Relaxed structures: P-3m1 MgCl2(0001) on Imm2 SrSi6N8(110)

5 cells of MgCl2(0001) on 2 of SrSi6N8(110), with [1-100] along [1-11]; the film is strained by +4.8% and −1.4% in the plane and −0.9% along its normal. The learned potential PET-MAD placed the film on the substrate, for up to three pairs of terminations. DFT then relaxed up to 6 Å on each side of the interface, with the rest of the substrate held and the rest of the film rigid, and the same atoms of each slab alone.

The interface (40 Cl, 20 Mg, 64 N, 48 Si and 8 Sr atoms), relaxed in r2SCAN+rVV10:
180
Lattice="2.4033 6.0773 0 -7.21 6.0773 0 0 0 60.48" pbc="T T F"
N -4.198 4.016 6.917
N 0.608 4.016 6.917
Si 0.483 2.407 7.18
Si -1.921 8.485 7.18
Si -4.944 4.966 8.039
Si -0.137 4.966 8.039
N -1.733 4.891 8.354
N -4.136 10.968 8.354
N 0.266 1.736 8.685
N -2.138 7.814 8.685
Si -0.004 0.119 9.165
Si -2.408 6.196 9.165
N -4.128 5.882 9.262
N 0.678 5.882 9.262
Sr -2.336 2.981 10.066
Sr -4.74 9.058 10.066
Si -4.858 5.607 10.846
Si -0.052 5.607 10.846
N -6.548 6.016 10.782
N -1.741 6.016 10.782
N -4.544 4.015 11.281
N 0.263 4.015 11.281
N -4.153 6.812 11.917
N 0.654 6.812 11.917
Si -0.089 0.347 12.267
Si -2.493 6.424 12.267
Si -0.054 3.345 12.776
Si -2.457 9.423 12.776
N 0.646 1.758 12.942
N -1.757 7.835 12.942
N -1.757 3.194 13.125
N -4.16 9.271 13.125
Si -4.861 7.684 13.291
Si -0.054 7.684 13.291
Si -2.495 4.617 13.795
Si -4.898 10.694 13.795
N -4.156 4.217 14.134
N 0.65 4.217 14.134
N -4.539 6.998 14.783
N 0.268 6.999 14.783
Si -4.861 5.415 15.216
Si -0.054 5.415 15.216
N -1.757 5.046 15.308
N -4.16 11.123 15.308
Sr 0 1.981 16.031
Sr -2.404 8.058 16.031
Si -2.457 4.623 16.847
N -4.16 4.993 16.755
N 0.646 4.993 16.755
Si -4.861 10.7 16.847
N -2.136 3.04 17.28
N -4.539 9.117 17.28
N -6.56 5.822 17.929
N -1.753 5.822 17.929
Si -4.898 5.422 18.268
Si -0.092 5.422 18.268
Si -2.457 2.355 18.772
Si -4.861 8.432 18.772
N -4.16 6.845 18.938
N 0.646 6.845 18.938
N 0.646 2.204 19.121
N -1.757 8.281 19.121
Si -0.054 0.616 19.287
Si -2.457 6.693 19.287
Si -0.092 3.626 19.791
Si -2.495 9.704 19.791
N -1.753 3.227 20.13
N -4.156 9.304 20.13
N -6.942 6.008 20.779
N -2.136 6.008 20.779
Si -2.457 4.425 21.212
Si -4.861 10.502 21.212
N -4.16 4.056 21.304
N 0.646 4.056 21.304
Sr -4.807 7.068 22.027
Sr 0 7.068 22.027
Si -0.054 3.633 22.843
N -1.757 4.003 22.751
Si -2.457 9.71 22.843
N -4.16 10.08 22.751
N 0.268 2.05 23.276
N -2.136 8.127 23.276
N -4.156 4.831 23.925
N 0.65 4.831 23.925
Si -2.495 4.432 24.264
Si -4.898 10.509 24.264
Si -0.054 1.365 24.768
Si -2.457 7.442 24.768
N -6.564 5.854 24.934
N -1.757 5.854 24.934
N -4.16 7.29 25.117
N 0.646 7.29 25.117
Si -4.861 5.703 25.283
Si -0.054 5.703 25.283
Si -2.479 2.625 25.831
Si -4.892 8.711 25.806
N 0.654 2.246 26.123
N -1.745 8.309 26.164
N -4.516 5.028 26.733
N 0.185 4.989 26.805
Si -2.468 9.557 27.209
Si -0.034 3.367 27.254
N -4.132 9.093 27.304
N -1.738 2.972 27.375
Sr -2.384 5.984 27.618
Sr 1.9 6.072 28.493
N 0.76 2.998 28.835
N -1.716 9.541 28.788
Si -2.584 2.696 28.924
Si -4.663 8.89 28.964
N -0.425 7.122 29.152
N -4.011 7.438 29.555
N -4.17 10.272 29.817
Si -4.959 4.288 30.03
N -1.718 3.455 30.123
Si -0.138 3.779 30.098
Si -0.854 6.25 30.478
Si -3.349 6.428 30.654
N 0.369 5.166 30.833
N -4.145 5.106 31.178
Cl 0.417 2.88 33.592
Cl -6.316 5.329 33.596
Cl -3.398 7.742 33.561
Cl -2.868 4.101 33.706
Cl -0.071 6.608 33.667
Mg 1.246 4.912 34.914
Mg -5.513 7.332 34.927
Mg -2.592 9.806 34.935
Mg -2.123 6.131 35.021
Mg -1.637 2.503 35.05
Cl -0.352 0.852 36.326
Cl -4.219 5.748 36.316
Cl -1.365 8.167 36.348
Cl -4.679 9.351 36.262
Cl -0.784 4.523 36.351
Cl 0.466 2.81 39.393
Cl -2.898 4.025 39.393
Cl -0.014 6.456 39.393
Cl -3.379 7.672 39.393
Cl -3.86 11.318 39.393
Mg -1.612 2.402 40.739
Mg 1.272 4.833 40.739
Mg -2.093 6.049 40.739
Mg -5.457 7.264 40.739
Mg -2.573 9.695 40.739
Cl -0.325 0.779 42.084
Cl -0.806 4.426 42.084
Cl -4.171 5.641 42.084
Cl -1.287 8.072 42.084
Cl -4.651 9.287 42.084
Cl 0.466 2.81 45.186
Cl -2.898 4.025 45.186
Cl -0.014 6.456 45.186
Cl -3.379 7.672 45.186
Cl -3.86 11.318 45.186
Mg -1.612 2.402 46.532
Mg 1.272 4.833 46.532
Mg -2.093 6.049 46.532
Mg -5.457 7.264 46.532
Mg -2.573 9.695 46.532
Cl -0.325 0.779 47.877
Cl -0.806 4.426 47.877
Cl -4.171 5.641 47.877
Cl -1.287 8.072 47.877
Cl -4.651 9.287 47.877
Cl 0.491 2.748 50.958
Cl -2.874 3.963 50.958
Cl 0.01 6.394 50.958
Cl -3.355 7.609 50.958
Cl -3.835 11.256 50.958
Mg -1.586 2.34 52.303
Mg 1.298 4.771 52.303
Mg -2.067 5.986 52.303
Mg -5.431 7.202 52.303
Mg -2.547 9.632 52.303
Cl -0.303 0.715 53.659
Cl -0.784 4.361 53.659
Cl -4.148 5.576 53.659
Cl -1.264 8.007 53.659
Cl -4.629 9.223 53.659

The strained slab of P-3m1 MgCl2(0001) alone (40 Cl and 20 Mg atoms), relaxed in r2SCAN+rVV10:
60
Lattice="2.4033 6.0773 0 -7.21 6.0773 0 0 0 33.6" pbc="T T F"
Cl 0.427 2.901 6.781
Cl -2.938 4.116 6.781
Cl -6.302 5.333 6.782
Cl -0.053 6.548 6.783
Cl -3.418 7.764 6.783
Mg -1.652 2.494 8.136
Mg 1.233 4.926 8.137
Mg -2.133 6.14 8.136
Mg -5.497 7.356 8.136
Mg -2.613 9.789 8.135
Cl -0.364 0.868 9.48
Cl -0.844 4.513 9.479
Cl -4.21 5.729 9.48
Cl -1.328 8.161 9.476
Cl -4.689 9.375 9.478
Cl 0.463 2.803 12.554
Cl -2.901 4.019 12.554
Cl -0.017 6.45 12.554
Cl -3.382 7.665 12.554
Cl -3.863 11.312 12.554
Mg -1.615 2.396 13.9
Mg 1.269 4.827 13.9
Mg -2.096 6.042 13.9
Mg -5.46 7.258 13.9
Mg -2.576 9.689 13.9
Cl -0.328 0.773 15.245
Cl -0.809 4.419 15.245
Cl -4.173 5.635 15.245
Cl -1.29 8.066 15.245
Cl -4.654 9.281 15.245
Cl 0.463 2.803 18.347
Cl -2.901 4.019 18.347
Cl -0.017 6.45 18.347
Cl -3.382 7.665 18.347
Cl -3.863 11.312 18.347
Mg -1.615 2.396 19.692
Mg 1.269 4.827 19.692
Mg -2.096 6.042 19.692
Mg -5.46 7.258 19.692
Mg -2.576 9.689 19.692
Cl -0.328 0.773 21.037
Cl -0.809 4.419 21.037
Cl -4.173 5.635 21.037
Cl -1.29 8.066 21.037
Cl -4.654 9.281 21.037
Cl 0.488 2.741 24.119
Cl -2.877 3.957 24.119
Cl 0.007 6.388 24.119
Cl -3.358 7.603 24.119
Cl -3.838 11.249 24.119
Mg -1.589 2.333 25.463
Mg 1.295 4.764 25.463
Mg -2.07 5.98 25.463
Mg -5.434 7.195 25.463
Mg -2.55 9.626 25.463
Cl -0.306 0.708 26.819
Cl -0.787 4.355 26.819
Cl -4.151 5.57 26.819
Cl -1.267 8.001 26.819
Cl -4.632 9.216 26.819
